Relaxed structures: ZnSi on amorphous Al2O3

The learned potential PET-MAD made the oxide and the electrode by melting and quenching. DFT then relaxed the atoms toward forces of 0.1 eV/Å.

A periodic stack of oxide and electrode (Al58O87Si42Zn41), relaxed in r2SCAN:
228
Lattice="10.5 0 0 0 10.5 0 0 0 27.6707" pbc="T T T"
O 7.503 8.522 0.062
Al 9.851 3.409 0.382
O 1.753 6.322 0.494
O 6.688 6.067 0.678
Al 0.052 6.503 0.766
O 1.157 3.309 1.015
O 8.951 1.965 1.063
O 6.349 3.427 1.122
O 4.296 1.557 1.183
O 3.826 4.48 1.208
Al 7.137 1.798 1.255
O 9.803 4.998 1.349
O 2.321 9.634 1.388
Al 4.783 10.273 1.426
O 6.518 0.122 1.467
Al 9.809 0.467 1.559
O 5.367 8.402 1.595
Al 7.261 9.061 1.73
Al 4.747 3.12 1.892
Al 2.672 5.639 1.857
O 0.106 7.917 1.862
O 0.734 1.125 2.3
Al 6.881 6.022 2.446
O 8.832 9.749 2.434
Al 1.67 8.427 2.483
O 2.938 7.235 2.673
O 7.653 7.597 2.739
Al 2.336 0.402 2.794
Al 1.251 2.924 2.759
O 7.253 1.887 3.096
O 7.764 4.669 3.133
Al 9.501 4.787 3.117
Al 4.614 7.622 3.105
O 4.103 10.316 3.078
O 1.974 4.745 3.212
O 5.315 6.017 3.214
Al 9.322 8.068 3.171
O 2.644 2.048 3.454
O 5.139 3.366 3.555
O 9.907 6.363 3.618
O 10.327 3.372 3.789
O 1.532 9.606 3.819
Al 6.942 3.389 4.116
Al 7.829 0.999 4.524
Al 4.706 4.724 4.645
O 4.888 8.427 4.644
Al 4.854 10.202 4.687
O 9.523 0.641 4.847
O 9.847 8.478 4.835
Al 2.224 5.218 4.963
Al 0.308 9.956 5.11
O 6.467 0.133 5.175
Al 2.756 2.099 5.235
O 3.724 6.15 5.202
O 8.128 2.63 5.266
Al 9.934 2.428 5.38
O 3.195 3.782 5.421
O 6.224 4.441 5.418
Al 9.966 6.753 5.353
O 3.615 0.57 5.646
O 1.107 1.665 5.683
O 1.03 6.129 5.745
O 8.547 6.027 5.846
Al 4.535 7.445 6.137
Al 7.108 5.453 6.53
O 1.162 9.548 6.663
O 5.916 6.711 6.879
Al 2.864 10.158 7.048
O 3.792 8.689 7.11
Zn 6.666 10.362 7.352
Zn 0.438 1.377 7.727
Si 10.206 3.916 7.774
Zn 1.268 6.203 7.799
Si 0.427 8.62 8.029
Si 8.522 8.793 7.967
Si 6.622 2.236 8.244
Si 4.429 3.211 8.494
Si 7.961 4.181 8.455
Zn 8.782 0.757 8.602
Zn 6.863 7.149 8.667
Si 2.899 1.446 8.808
Si 3.321 5.394 8.815
Zn 9.446 6.232 8.831
Zn 5.063 9.077 8.895
Si 1.025 2.833 9.626
Si 4.912 6.629 10.084
Si 1.192 9.425 10.15
Si 8.038 9.309 10.254
Zn 6.937 5.079 10.512
Si 5.613 2.984 10.6
Si 1.848 4.777 10.612
Zn 4.333 0.617 10.674
Zn 7.19 1.056 10.713
Zn 3.373 8.534 10.83
Si 0.748 1.056 11.121
Si 10.43 6.134 11.114
Si 9.934 8.4 11.321
Zn 5.963 9.339 11.611
Zn 7.699 3.062 12.235
Si 9.24 0.994 12.4
Si 8.61 5.365 12.362
Si 4.245 6.618 12.393
Zn 6.913 7.099 12.409
Si 4.213 2.791 12.496
Si 2.523 1.11 12.706
Si 2.844 4.661 12.696
Zn 1.619 7.513 12.669
Zn 3.768 9.417 13.211
Zn 6.922 0.628 13.421
Si 9.886 9.425 13.432
Si 5.842 2.666 14.177
Si 6.115 8.926 14.2
Zn 10.037 6.077 14.382
Zn 8.067 4.149 14.502
Zn 9.714 2.013 14.59
Zn 5.454 6.529 14.57
Zn 1.568 9.775 14.558
Si 1.63 1.976 14.724
Zn 1.681 4.611 14.873
Zn 1.835 7.175 15.212
Si 8.983 8.332 15.304
Zn 5.263 0.749 15.699
Zn 3.742 3.035 15.69
Zn 4.001 8.743 15.733
Zn 7.73 6.297 15.769
Zn 6.027 4.38 15.981
Si 3.757 5.626 16.073
Zn 10.025 4.173 16.247
Si 7.282 9.723 16.268
Zn 2.652 0.649 16.418
Si 8.562 1.229 16.538
Si 0.338 8.813 16.648
Zn 1.897 3.937 17.423
Si 10.493 0.421 17.654
Si 7.289 2.962 17.651
Zn 9.937 6.777 18.013
Si 4.423 8.488 18.116
Zn 4.395 0.92 18.164
Si 7.476 6.502 18.173
Si 3.856 6.144 18.379
Si 6.772 8.761 18.44
Si 8.884 4.422 18.642
Zn 1.893 1.535 18.73
Zn 1.32 8.264 18.827
Zn 8.066 0.273 19.031
Si 1.537 5.859 18.957
Zn 5.929 4.745 19.184
Zn 3.767 3.345 19.287
Si 6.037 2.052 19.454
Zn 0.531 3.517 19.556
Si 2.983 9.848 19.575
Zn 0.119 10.346 20.067
O 3.155 4.035 21.149
Al 8.324 4.374 21.11
Al 2.601 5.754 21.074
O 3.591 9.544 21.089
O 6.656 4.941 21.189
O 6.187 7.703 21.393
O 9.33 8.166 21.468
O 6.605 10.083 21.535
O 8.287 2.662 21.612
O 0.404 3.136 21.614
Al 7.69 8.628 21.718
Al 6.996 1.341 21.845
Al 5.139 9.153 21.757
O 0.424 0.518 21.889
Al 5.679 6.131 21.95
O 3.955 6.523 21.969
Al 2.09 3.066 22.089
O 1.55 6.809 22.09
O 9.492 5.355 22.2
Al 9.689 1.764 22.33
Al 10.3 7.01 22.319
O 8.461 0.534 22.88
O 5.694 1.776 22.893
O 2.707 1.642 22.974
Al 2.983 7.684 23.064
Al 1.579 0.248 23.157
Al 10.464 4.237 23.247
O 1.742 4.272 23.409
O 4.576 8.87 23.443
O 1.904 9.044 23.447
O 7.552 8.391 23.527
O 6.002 5.884 23.701
Al 4.276 1.976 23.765
O 9.944 2.659 23.826
O 10.417 7.315 24.135
O 4.303 3.766 24.175
Al 8.223 9.913 24.192
Al 2.931 4.932 24.455
Al 5.976 4.337 24.595
O 3.014 6.708 24.575
Al 6.663 7.285 24.59
O 0.721 0.195 24.731
O 7.287 3.18 24.748
Al 0.689 8.842 24.793
O 9.904 4.822 24.88
Al 5.139 9.698 24.949
O 6.737 10.467 24.934
O 4.323 0.839 25.155
Al 9.145 3.226 25.349
Al 9.441 6.41 25.347
O 9.361 9.2 25.353
Al 7.113 1.569 25.538
O 7.748 6.446 25.602
O 8.82 1.383 25.75
O 5.656 8.171 25.778
Al 10.471 0.87 26.211
O 2.53 4.982 26.18
O 5.642 4.604 26.324
O 1.853 8.5 26.277
Al 2.644 6.827 26.449
O 0.194 2.754 26.498
O 3.55 2.879 26.798
O 1.725 0.893 27.005
Al 4.523 1.392 26.957
O 6.281 1.657 27.045
O 8.505 3.94 26.99
O 9.903 7.151 26.953
Al 9.07 8.765 27.022
Al 4.045 4.673 27.107
Al 1.856 2.653 27.192
O 4.207 6.625 27.301
Al 2.429 9.839 27.321
O 4.209 10.082 27.331
Al 6.952 4.533 27.509
Al 5.83 7.498 27.506
O 9.989 10.186 27.623

A periodic stack of oxide and electrode (Al58O87Si42Zn41), relaxed in r2SCAN:
228
Lattice="10.5 0 0 0 10.5 0 0 0 28.4752" pbc="T T T"
O 1.243 2.344 0.013
Al 2.675 6.26 0.241
Al 0.103 0.851 0.396
O 6.07 3.72 0.369
O 8.834 4.725 0.363
Al 5.625 2.044 0.546
O 3.295 4.52 0.621
O 6.095 6.195 0.58
O 3.857 1.696 0.703
Al 3.301 10.474 0.828
O 1.475 10.198 0.854
Al 2.669 2.963 1.033
O 0.903 6.304 0.962
Al 0.9 8.228 1.065
Al 7.235 4.976 1.216
Al 5.435 7.81 1.15
O 9.55 8.412 1.229
Al 9.947 5.518 1.491
O 3.794 7.036 1.539
O 4.724 9.665 1.532
O 9.941 1.48 1.898
O 6.139 1.526 2.13
O 8.475 6.309 2.209
O 6.416 8.036 2.61
O 7.941 10.016 2.587
Al 6.135 10.249 2.575
O 2.156 2.665 2.703
O 0.082 4.392 2.662
O 1.655 8.15 2.705
Al 8.294 8.207 2.667
O 7.181 4.282 2.841
Al 0.367 2.673 2.851
Al 3.011 6.911 3.145
Al 9.055 0.735 3.398
Al 6.441 2.779 3.39
O 2.506 5.293 3.659
Al 7.89 5.716 3.884
O 4.798 3.138 4.065
O 7.724 1.8 4.164
Al 2.909 3.514 4.176
Al 0.847 8.664 4.178
O 10.003 9.825 4.248
O 5.577 9.892 4.162
O 10.269 1.868 4.255
Al 0.62 5.207 4.297
O 8.366 7.572 4.312
Al 5.791 7.937 4.364
O 3.972 7.664 4.452
O 6.23 6.15 4.581
O 9.315 5.061 4.73
O 0.694 6.972 4.797
O 1.318 3.756 5.138
O 1.96 9.473 5.253
O 3.163 1.965 5.585
Al 0.312 2.454 5.816
Al 4.782 2.653 5.827
O 7.158 3.846 5.937
Al 5.742 10.208 5.874
Al 7.802 2.106 5.977
Al 3.22 8.329 5.97
O 6.575 8.612 5.976
Al 8.136 7.777 6.069
Al 9.983 10.18 6.076
O 6.01 1.444 6.208
Al 6.128 5.312 6.188
Al 2.548 0.427 6.288
O 8.43 0.419 6.409
O 4.086 9.855 6.392
O 0.773 0.872 6.499
O 4.629 4.277 6.476
Al 8.87 4.727 6.461
O 9.347 2.975 6.585
Al 0.537 7.09 6.622
O 9.765 8.443 6.602
O 7.751 6.173 6.69
O 2.131 7.524 7.04
O 10.365 5.566 7.118
Si 4.819 6.964 7.891
Zn 3.894 4.512 8.269
Zn 7.933 10.43 8.378
Si 3.085 0.233 8.937
Zn 5.551 0.605 9.072
Zn 10.402 5.145 9.052
Zn 6.734 8.312 9.165
Si 7.98 4.334 9.386
Si 6.052 5.663 9.438
Si 4.23 8.715 9.444
Si 9.795 0.806 9.741
Si 3.163 6.474 9.719
Zn 7.521 1.976 9.759
Zn 5.271 3.103 9.822
Zn 9.159 8.527 9.805
Zn 1.014 9.579 9.936
Zn 2.511 3.937 10.19
Si 0.806 7.13 10.163
Si 0.038 3.106 10.376
Zn 7.816 6.42 10.968
Si 2.61 0.541 11.242
Si 5.345 8.512 11.547
Zn 4.955 6.048 11.619
Si 8.794 4.151 11.65
Si 8.599 0.455 11.802
Si 1.601 2.443 12.044
Si 7.647 8.758 12.055
Zn 6.303 1.417 12.161
Zn 4.835 3.44 12.226
Si 1.171 7.125 12.483
Si 4.399 10.372 12.577
Zn 1.472 9.519 12.782
Zn 3.531 7.647 13.139
Zn 10.333 1.21 13.402
Si 7.546 3.095 13.386
Zn 9.872 5.553 13.407
Zn 7.47 6.466 13.453
Zn 9.694 8.167 13.633
Si 2.831 3.326 13.822
Si 4.262 5.294 13.8
Zn 1.73 5.547 14.334
Zn 7.288 8.888 14.519
Zn 5.773 0.547 14.62
Si 6.283 4.567 14.714
Zn 3.46 9.874 14.834
Si 0.796 10.119 15.113
Si 8.985 2.952 15.256
Si 3.7 1.924 15.535
Zn 0.96 3.168 15.557
Zn 3.704 6.795 15.741
Zn 6.87 6.671 15.934
Si 9.344 9.046 15.922
Si 5.936 2.647 16.194
Zn 5.314 8.763 16.158
Zn 9.792 1.077 16.579
Si 1.299 6.429 16.613
Zn 7.272 10.449 16.611
Si 8.497 4.775 16.703
Zn 2.239 8.751 16.752
Zn 1.97 0.981 16.86
Zn 3.984 4.364 16.924
Si 9.483 6.943 16.977
Si 1.493 4.33 17.663
Zn 5.03 6.856 17.911
Zn 6.505 4.752 18.056
Si 6.838 2.256 18.441
Si 9.856 4.006 18.527
Si 6.045 9.126 18.542
Zn 9.9 9.911 18.783
Si 1.865 10.024 18.906
Si 3.325 1.377 18.985
Si 9.107 1.839 18.962
Zn 1.184 7.542 18.994
Si 9.305 7.135 19.328
Si 3.064 3.691 19.367
Si 5.472 0.703 19.532
Zn 3.606 8.271 19.52
Si 4.785 5.304 19.756
Si 7.929 8.922 19.888
Zn 7 3.908 20.453
Si 9.197 5.103 20.54
Zn 1.086 4.055 20.624
Al 10.087 1.019 21.249
Zn 6.964 0.254 21.396
O 3.326 8.631 21.49
O 0.304 9.875 21.726
O 0.315 2.526 21.756
O 6.267 7.172 21.828
O 1.719 5.303 22.02
O 5.912 3.591 22.183
Al 5.79 5.387 22.275
Al 4.673 7.849 22.313
Al 1.849 9.198 22.312
Al 0.243 6.224 22.417
O 8.818 0.63 22.469
O 9.364 7.414 22.62
O 4.238 6.139 22.774
Al 9.341 9.316 22.812
Al 7.624 7.238 22.95
O 1.388 7.64 23.078
Al 2.974 4.909 23.218
O 6.578 0.972 23.292
Al 0.39 3.212 23.36
O 5.029 9.184 23.403
Al 5.653 2.533 23.626
O 7.7 8.856 23.633
O 2.103 3.337 23.673
O 6.982 5.758 23.739
O 2.206 10.332 23.697
O 10.334 4.918 23.771
Al 8.278 1.55 24.048
O 10.083 1.931 24.339
O 4.408 3.92 24.259
Al 6.538 9.966 24.337
O 4.315 1.367 24.375
O 10.142 9.624 24.368
Al 3.895 10.046 24.472
O 7.21 3.026 24.556
Al 1.998 7.336 24.681
Al 0.805 0.447 24.811
O 2.696 5.765 24.809
Al 3.159 2.574 24.857
Al 7.063 4.697 25.16
O 7.86 0.433 25.422
Al 10.245 5.488 25.412
O 3.003 8.591 25.394
O 0.436 7.107 25.543
O 1.785 1.655 25.703
O 5.407 9.82 25.689
Al 3.98 5.012 25.802
Al 10.102 8.679 25.851
O 8.587 5.112 25.993
O 5.727 4.88 26.347
O 3.151 3.533 26.44
O 0.848 9.855 26.46
O 0.385 4.336 26.658
Al 1.523 2.98 26.838
O 8.838 8.167 26.848
Al 2.376 9.112 26.951
Al 8.022 1.037 27.054
O 8.948 2.427 27.243
Al 9.203 4.067 27.281
O 3.798 6.084 27.305
Al 5.519 9.929 27.393
O 3.738 9.982 27.657
O 6.343 0.99 27.785
O 9.097 0.069 28.145
Al 5.071 5.058 28.106
O 1.996 7.918 28.144
Al 8.444 8.908 28.316
O 6.573 8.823 28.396

A periodic stack of oxide and electrode (Al58O87Si42Zn41), relaxed in r2SCAN:
228
Lattice="10.5 0 0 0 10.5 0 0 0 28.264" pbc="T T T"
O 10.311 7.133 0.041
O 4.733 2.105 0.102
O 4.026 4.958 0.126
Al 6.009 8.315 0.208
O 6.87 3.913 0.278
O 5.866 10.006 0.343
O 0.553 1.442 0.605
Al 5.209 3.756 0.595
O 7.664 7.888 0.725
Al 0.696 3.189 0.822
O 4.557 7.48 0.763
Al 2.497 5.037 1.006
Al 5.754 0.988 1.144
O 0.577 9.379 1.082
Al 7.99 3.346 1.45
O 7.45 1.584 1.625
O 9.754 3.718 1.7
Al 0.35 7.648 1.744
O 2.249 3.448 1.763
O 1.799 6.454 1.779
Al 0.912 0.359 1.998
O 4.9 3.804 2.377
O 9.332 6.715 2.461
Al 4.548 7.359 2.514
O 4.78 1.215 2.615
O 6.177 6.611 2.61
Al 7.739 7.544 2.574
Al 8.208 0.505 2.815
O 2.354 0.902 2.798
Al 3.452 2.557 2.78
O 7.734 4.388 2.858
O 9.981 0.492 2.974
O 3.949 8.85 2.997
O 7.566 9.354 3.031
Al 9.485 5.026 3.13
Al 6.062 4.906 3.185
Al 3.758 10.452 3.372
O 0.869 8.026 3.49
O 3.729 6.174 3.571
Al 1.935 6.522 3.578
O 0.667 5.229 3.869
O 8.142 1.274 4.4
O 3.042 2.89 4.529
O 7.71 7.36 4.571
Al 9.987 0.619 4.77
O 6.131 4.983 4.91
Al 7.601 9.082 4.857
O 4.12 0.242 5.07
O 9.045 4.918 5.074
Al 0.286 8.616 5.051
O 0.049 2.236 5.164
O 9.26 9.528 5.169
O 1.085 10.198 5.316
Al 3.907 6.444 5.44
O 2.123 6.617 5.401
Al 7.57 5.893 5.496
Al 0.587 5.728 5.63
Al 3.976 1.856 5.689
Al 1.614 2.899 5.661
O 4.928 7.812 5.652
O 6.54 10.2 5.717
Al 7.067 1.468 5.797
O 5.575 2.506 5.969
Al 9.499 3.439 5.993
O 10.269 7.24 6.099
Al 4.839 9.449 6.233
O 0.652 4.183 6.475
O 4.072 5.063 6.525
O 8.142 2.611 6.643
Al 5.685 4.332 6.598
O 2.488 1.744 6.704
Al 1.876 10.497 6.924
O 7.075 5.462 7.119
O 3.291 9.492 7.145
Si 9.988 7.626 7.824
Zn 7.639 7.349 8.249
Si 10.471 9.869 8.39
Zn 3.543 5.278 8.513
Si 6.354 9.451 8.482
Zn 3.409 8.171 8.638
Zn 7.676 2.397 8.751
Zn 5.207 1.105 8.866
Si 8.307 0.176 9.008
Zn 1.514 6.739 9.005
Si 5.339 3.555 9.148
Zn 7.508 4.816 9.077
Zn 3.05 2.377 9.389
Zn 9.771 5.993 9.724
Si 5.482 7.625 9.912
Si 0.684 1.997 9.957
Si 9.497 3.638 10.008
Zn 1.791 4.447 10.13
Zn 1.542 9.068 10.111
Si 3.375 0.112 10.329
Si 7.335 6.477 10.814
Si 5.576 9.881 10.821
Zn 9.542 9.938 10.955
Zn 7.169 1.114 11.488
Si 0.862 7.121 11.488
Si 5.718 3.247 11.56
Zn 4.446 5.711 11.775
Si 9.077 7.72 11.836
Si 0.76 0.781 12.153
Zn 3.293 3.333 12.243
Si 8.682 3.648 12.213
Si 4.43 8.225 12.164
Zn 0.751 3.277 12.301
Si 3.112 0.864 12.543
Zn 2.187 8.911 12.603
Si 6.831 5.079 12.695
Zn 2.097 5.48 12.756
Zn 7.936 9.833 13.144
Si 8.116 1.86 13.68
Si 5.928 8.793 13.842
Zn 10.286 4.962 13.921
Zn 4.985 2.51 13.994
Si 9.008 7.006 14.115
Si 10.144 0.921 14.241
Zn 4.454 0.131 14.666
Si 3.29 4.299 14.66
Si 6.639 6.751 14.667
Si 1.68 8.711 14.919
Si 9.87 9.091 14.915
Si 7.177 3.599 15.049
Zn 2.174 6.426 15.686
Zn 4.303 8.17 15.67
Si 4.75 5.707 15.786
Zn 6.358 1.511 15.893
Zn 1.188 4.027 16.037
Si 0.787 1.566 16.219
Si 9.123 4.64 16.18
Zn 3.453 2.36 16.298
Si 2.54 10.454 16.297
Si 7.121 7.525 17.044
Zn 9.566 6.794 17.149
Zn 9.084 9.354 17.126
Zn 6.614 4.984 17.348
Zn 1.072 8.285 17.456
Si 6.832 10.489 17.641
Si 5.216 8.725 17.815
Zn 1.275 5.838 18.165
Zn 0.444 3.136 18.282
Zn 4.26 5.318 18.27
Zn 0.217 0.421 18.381
Zn 6.706 2.472 18.504
Si 8.679 4.116 18.54
Si 4.299 2.845 18.587
Si 2.574 9.915 18.626
Zn 3.199 7.533 19.004
Si 6.015 6.938 19.162
Zn 4.794 0.427 19.293
Zn 2.221 1.715 19.252
Si 8.198 7.771 19.377
Si 8.434 10.201 19.358
Zn 2.422 4.16 19.499
Zn 9.07 2.036 19.631
Si 9.739 5.951 19.723
O 3.682 7.507 21.069
O 5.324 10.2 21.195
O 9.072 2.735 21.528
O 2.194 4.752 21.457
Al 2.576 6.403 21.818
Al 4.224 8.983 21.834
O 6.208 2.478 21.913
O 1.012 7.284 21.927
O 7.571 5.314 22.03
Al 9.019 6.422 22.038
O 2.632 9.869 22.001
O 1.04 1.996 22.075
Al 7.669 3.526 22.056
Al 6.366 0.702 22.173
O 10.355 10.203 22.21
Al 1.115 8.984 22.269
Al 9.842 1.491 22.489
O 3.415 2.314 22.453
Al 1.956 3.438 22.509
O 8.412 7.97 22.543
O 8.046 0.529 22.602
Al 2.342 0.94 22.679
O 4.893 4.85 22.77
Al 4.861 3.145 22.867
Al 8.863 9.528 22.983
Al 6.431 5.311 23.384
O 4.639 8.547 23.499
O 9.858 5.981 23.613
O 2.697 6.485 23.621
O 5.578 0.577 23.77
O 7.384 3.733 23.89
Al 0.956 6.862 23.94
O 0.987 8.627 24.008
O 9.948 2.233 24.165
O 1.795 0.683 24.334
O 1.917 3.629 24.293
O 6.051 6.594 24.468
Al 4.137 7.019 24.53
O 4.825 3.067 24.727
O 9.29 9.878 24.679
Al 5.017 9.674 24.888
Al 8.554 2.934 25.012
Al 0.558 9.993 25.08
Al 5.791 1.664 25.154
Al 1.123 2.153 25.199
Al 3.357 3.924 25.386
Al 9.489 5.75 25.356
O 6.746 9.261 25.508
O 7.514 1.558 25.682
O 0.654 6.261 25.664
Al 6.88 7.498 25.682
O 3.907 5.591 25.799
O 3.894 8.465 25.781
Al 8.158 10.355 25.928
O 9.145 4.207 25.992
O 4.732 0.592 26.052
O 8.519 7.091 26.162
O 0.267 0.997 26.272
O 2.648 2.592 26.42
O 0.954 9.087 26.558
Al 2.632 8.83 27.002
O 5.876 7.195 27.06
Al 3.595 1.28 27.21
Al 1.012 6.288 27.349
Al 4.25 6.472 27.437
O 9.01 9.76 27.388
O 2.545 7.121 27.535
Al 8.916 7.999 27.73
Al 0.413 10.43 27.716
O 2.678 10.42 27.78
O 1.192 4.654 28.088

A periodic stack of oxide and electrode (Al58O87Si42Zn41), relaxed in r2SCAN:
228
Lattice="10.5 0 0 0 10.5 0 0 0 28.9927" pbc="T T T"
Al 3.906 1.418 0.242
O 4.833 2.953 0.293
O 5.853 7.683 0.446
O 5.224 0.104 0.522
Al 9.448 5.477 0.54
Al 2.223 5.605 0.454
Al 4.586 8.966 0.602
Al 6.479 3.399 0.82
O 8.837 3.771 0.77
Al 9.868 9.768 0.776
Al 6.922 0.186 0.942
O 10.042 0.992 1.004
O 0.589 5.178 1.043
O 7.331 1.871 1.054
O 8.415 6.613 1.191
O 2.42 7.201 1.185
O 1.233 9.54 1.207
Al 1.398 0.899 1.554
O 6.025 4.982 1.721
Al 6.812 6.697 1.694
Al 9.098 2.268 1.802
O 3.24 1.426 2.063
O 2.789 4.662 2.064
O 4.098 9.039 2.315
O 9.425 9.108 2.313
O 0.529 2.641 2.493
Al 1.088 4.331 2.559
Al 4.449 4.891 2.64
O 6.837 9.944 2.577
Al 3.061 7.66 2.734
O 4.393 6.563 3.225
O 1.095 0.25 3.307
O 7.006 7.506 3.322
Al 0.422 9.111 3.314
O 8.364 2.187 3.38
Al 5.242 9.845 3.418
Al 3.888 2.122 3.536
Al 8.132 9.039 3.539
O 1.713 7.938 3.819
O 5.283 1.052 3.886
O 4.75 3.67 3.875
Al 0.901 1.795 4.042
O 0.403 4.793 4.047
Al 7.058 1.519 4.296
Al 5.644 7.133 4.41
O 2.428 2.61 4.485
O 9.625 8.681 4.58
O 5.076 8.753 4.809
O 7.827 10.497 4.921
O 6.017 5.669 5.277
O 2.657 5.766 5.441
O 0.112 1.265 5.469
Al 1.78 7.253 5.539
O 6.683 2.623 5.645
Al 2.51 4.05 5.658
Al 5.465 3.977 5.68
Al 10.318 4.963 5.657
Al 9.161 0.36 6.013
O 8.667 4.527 6.055
O 0.149 6.675 6.101
Al 9.43 7.97 6.184
O 7.864 7.351 6.431
O 2.034 8.743 6.439
O 3.968 3.597 6.533
O 0.913 3.726 6.491
Al 7.387 5.725 6.473
Zn 4.482 9.452 6.628
Al 0.27 2.163 7.012
O 9.826 9.53 6.992
O 8.996 1.83 7.108
Al 7.772 3.139 7.053
O 6.514 4.434 7.359
Zn 5.316 1.06 7.485
Al 1.032 9.541 7.618
O 1.242 0.913 7.868
Zn 3.71 3.955 8.456
Si 4.473 8.293 8.654
Zn 1.148 5.973 8.911
Si 9.461 4.921 9.122
Si 3.587 6.235 9.123
Zn 5.803 5.05 9.346
Si 6.817 1.825 9.392
Si 1.839 1.004 9.539
Si 0.536 8.24 9.736
Si 2.702 9.376 9.922
Si 6.362 8.201 10.074
Si 8.811 2.939 10.215
Si 7.728 6.215 10.159
Si 2.783 2.924 10.357
Si 5.182 3.025 10.648
Si 7.206 10.3 10.627
Si 10.373 1.193 10.74
Si 9.425 9.625 10.891
Zn 0.764 4.452 11.104
Si 3.34 6.638 11.46
Si 0.937 6.965 11.719
Zn 3.752 1.39 12.042
Zn 6.242 5.084 12.091
Si 3.299 9.379 12.233
Zn 9.139 6.062 12.277
Zn 5.417 7.834 12.291
Si 8.546 3.204 12.625
Zn 5.728 10.442 12.682
Si 0.069 1.899 12.935
Zn 2.182 3.293 12.889
Zn 9.243 8.569 13.032
Zn 6.104 2.567 13.053
Zn 8.144 0.7 13.267
Si 3.512 5.335 13.388
Si 1.402 8.541 13.462
Zn 7.192 7.068 13.808
Zn 10.474 10.34 14.328
Si 9.171 4.643 14.449
Zn 3.999 2.101 14.482
Si 5.239 4.278 14.689
Zn 5.613 8.943 14.673
Si 2.415 6.889 14.803
Zn 1.629 1.551 15.152
Zn 8.138 9.403 15.234
Zn 6.257 0.916 15.317
Zn 9.403 7.014 15.267
Si 0.298 3.482 15.768
Si 7.219 5.045 15.762
Zn 3.767 0.168 15.923
Zn 8.031 2.553 15.909
Si 3.862 8.172 16.131
Si 1.83 5.225 16.394
Zn 6.8 7.476 16.461
Zn 1.296 9.763 16.589
Zn 9.602 0.534 16.652
Si 3.99 4.362 16.807
Si 10.379 7.77 17.337
Zn 7.299 10.084 17.474
Zn 5.338 1.111 17.742
Si 4.604 6.599 17.713
Zn 9.653 2.861 18.009
Si 7.622 4.338 18.006
Zn 3.436 2.589 18.444
Si 1.32 6.253 18.421
Zn 3.131 10.334 18.37
Zn 1.026 1.235 18.488
Zn 7.366 2.073 18.889
Zn 9.598 5.357 18.939
Zn 1.292 3.776 18.977
Si 8.815 8.373 18.994
Si 6.542 7.498 19.091
Si 9.251 0.292 19.271
Si 5.458 9.604 19.372
Si 3.288 6.646 19.69
Zn 6.145 5.015 19.849
Si 5.291 2.285 20.16
Zn 3.585 4.32 20.296
Zn 1.069 9.814 20.295
Si 3.408 8.981 20.45
O 9.183 5.662 20.936
Zn 7.414 0.499 20.968
Al 9.447 7.407 21.149
Si 5.031 0.258 21.499
O 0.417 8.326 21.622
O 0.315 2.807 21.946
Al 10.1 4.493 21.854
O 1.004 5.406 22.104
O 3.325 3.901 22.338
O 8.381 7.963 22.498
O 8.702 0.57 22.603
Al 2.004 2.675 22.692
O 6.461 5.822 22.667
O 2.103 0.978 22.821
Al 4.91 4.811 22.798
Al 9.509 2.084 22.925
O 8.741 3.757 22.908
Al 1.217 8.371 23.18
Al 8.854 9.482 23.35
Al 2.149 5.331 23.359
O 3.806 6.031 23.481
O 2.852 8.976 23.468
Al 3.483 0.299 23.649
Al 7.434 4.682 23.625
Al 7.093 7.311 23.616
O 5.953 3.728 23.918
O 0 9.361 24.063
O 1.627 3.682 24.191
O 1.517 6.885 24.189
O 5.529 7.914 24.199
Al 3.769 7.646 24.255
O 3.819 2.065 24.482
O 7.613 9.133 24.543
O 9.831 1.979 24.651
O 7.928 6.025 24.743
Al 5.457 2.44 25.111
O 4.438 10.171 25.067
Al 5.998 9.361 25.174
O 6.901 1.49 25.506
Al 2.959 3.399 25.523
Al 0.179 3.297 25.594
O 10.358 5.057 25.665
Al 0.209 9.353 25.813
Al 8.607 1.358 25.86
O 2.632 5.209 25.887
Al 1.137 6.325 25.902
O 3.408 7.803 26.003
O 10.291 7.602 26.067
Al 9.002 6.297 26.21
O 1.61 2.59 26.438
O 4.596 3.425 26.358
O 9.253 10.252 26.428
O 1.674 10.076 26.474
Al 3.788 9.555 26.722
O 9.242 2.692 26.869
O 5.648 8.994 26.913
Al 3.463 6.31 27.046
O 7.873 7.526 27.111
O 5.274 6.065 27.159
Al 2.075 1.121 27.274
O 3.801 0.791 27.432
Al 6.191 7.466 27.622
Al 8.766 8.951 27.596
Al 5 4.264 27.84
O 9.13 5.368 27.792
O 1.726 6.722 27.794
Al 8.479 3.754 27.969
O 6.767 3.962 28.132
O 3.513 5.069 28.437
O 10.34 8.691 28.409
O 3.32 8.855 28.399
Al 1.638 8.305 28.879
O 2.029 1.47 28.981
O 8.114 9.816 28.986
